Relaxed structures from a DFT study of acetylacetone (enol) adsorbed on bare GaAs(110)

They can include metastable forms and reference structures, such as a clean host or a free molecule. Learned potentials proposed many of the starting structures, and made any amorphous part.

A slab (As30C5Ga30H8O2), relaxed in r2SCAN+rVV10 with the first 24 atoms held:
75
Lattice="11.9803 0 0 0 11.2952 0 0 0 29" pbc="T T F"
As 1.997 1.584 5
As 5.99 1.583 5.001
As 9.984 1.584 5
As 1.997 7.231 5
As 5.99 7.231 5
As 9.984 7.231 5
Ga 0 0.397 5.671
Ga 3.993 0.396 5.671
Ga 7.987 0.396 5.671
Ga 0 6.044 5.671
Ga 3.993 6.044 5.671
Ga 7.987 6.044 5.671
Ga 1.996 2.787 7.159
Ga 5.99 2.787 7.159
Ga 9.984 2.787 7.159
As 0 4.211 7.239
As 3.993 4.21 7.239
As 7.987 4.21 7.239
Ga 1.997 8.434 7.158
Ga 5.99 8.434 7.159
Ga 9.984 8.434 7.158
As 0 9.858 7.238
As 3.994 9.858 7.238
As 7.987 9.858 7.238
As 1.996 1.419 9.228
As 5.991 1.419 9.221
As 9.983 1.421 9.229
Ga 7.988 5.649 9.226
Ga 0.001 5.654 9.227
Ga 3.99 5.66 9.222
As 1.994 7.092 9.235
As 5.992 7.087 9.236
As 9.983 7.086 9.234
Ga 3.996 11.283 9.238
Ga 7.988 11.279 9.249
Ga 11.977 11.284 9.238
As 3.989 4.208 11.193
As 7.986 4.178 11.192
As 11.976 4.2 11.203
As 11.973 9.859 11.249
Ga 1.996 2.79 11.282
Ga 5.977 2.777 11.279
Ga 9.986 2.767 11.301
Ga 2 8.448 11.31
Ga 6.013 8.448 11.307
Ga 9.96 8.444 11.305
As 4.003 9.864 11.251
As 7.988 9.895 11.265
Ga 0.005 0.424 12.793
Ga 4.006 0.428 12.799
Ga 0.013 6.019 12.772
Ga 3.986 6.022 12.767
Ga 7.983 5.991 12.758
Ga 7.992 0.294 13.033
As 5.985 1.642 13.435
As 5.998 7.178 13.438
As 9.976 7.171 13.436
As 2.002 1.606 13.454
As 10.002 1.615 13.465
As 1.999 7.215 13.462
O 7.611 10.431 14.669
H 10.168 9.791 14.852
H 6.027 10.211 15.032
O 5.362 9.784 15.639
C 8.201 9.844 15.638
C 9.671 9.992 15.802
H 9.887 11.029 16.074
C 6.048 9.08 16.506
C 7.43 9.101 16.554
H 10.063 9.323 16.564
H 4.665 7.536 16.83
H 7.931 8.537 17.327
C 5.209 8.276 17.424
H 4.463 8.913 17.9
H 5.806 7.769 18.177

A slab (As30C5Ga30H8O2), relaxed in r2SCAN+rVV10 with the first 24 atoms held:
75
Lattice="11.9803 0 0 0 11.2952 0 0 0 29" pbc="T T F"
As 1.997 1.584 5
As 5.99 1.583 5.001
As 9.984 1.584 5
As 1.997 7.231 5
As 5.99 7.231 5
As 9.984 7.231 5
Ga 0 0.397 5.671
Ga 3.993 0.396 5.671
Ga 7.987 0.396 5.671
Ga 0 6.044 5.671
Ga 3.993 6.044 5.671
Ga 7.987 6.044 5.671
Ga 1.996 2.787 7.159
Ga 5.99 2.787 7.159
Ga 9.984 2.787 7.159
As 0 4.211 7.239
As 3.993 4.21 7.239
As 7.987 4.21 7.239
Ga 1.997 8.434 7.158
Ga 5.99 8.434 7.159
Ga 9.984 8.434 7.158
As 0 9.858 7.238
As 3.994 9.858 7.238
As 7.987 9.858 7.238
As 1.999 1.41 9.217
As 5.991 1.41 9.214
As 9.985 1.415 9.227
Ga 0 5.66 9.225
Ga 3.994 5.66 9.217
Ga 7.991 5.661 9.224
As 2 7.094 9.235
As 5.99 7.093 9.235
As 9.986 7.097 9.236
Ga 0.003 11.278 9.24
Ga 7.987 11.277 9.24
Ga 3.995 11.269 9.268
As 0.005 4.199 11.192
As 3.995 4.175 11.163
As 7.99 4.2 11.19
Ga 2 2.767 11.268
Ga 5.994 2.772 11.26
Ga 9.988 2.789 11.278
Ga 2.026 8.442 11.316
Ga 5.967 8.441 11.316
Ga 9.985 8.451 11.316
As 0.015 9.861 11.257
As 3.998 9.904 11.318
As 7.977 9.865 11.26
Ga 3.994 5.966 12.742
Ga 0.015 0.442 12.786
Ga 7.986 0.451 12.787
Ga 8.001 6.008 12.771
Ga 11.966 6.012 12.769
Ga 4.013 0.318 13.102
As 1.99 1.661 13.444
As 6.019 1.684 13.438
As 2.01 7.146 13.431
As 5.977 7.144 13.431
As 9.993 1.615 13.455
As 9.983 7.211 13.461
H 6.688 9.718 14.523
H 4.117 9.402 14.717
H 1.558 9.652 14.679
C 4.13 10.353 15.241
C 6.656 10.1 15.544
C 1.616 10.158 15.642
C 5.375 10.807 15.839
H 7.497 10.758 15.762
H 0.828 10.902 15.755
C 2.939 10.79 15.855
H 6.723 9.223 16.197
H 1.471 9.397 16.415
O 5.379 0.461 16.648
O 2.96 0.471 16.701
H 3.982 0.703 16.82
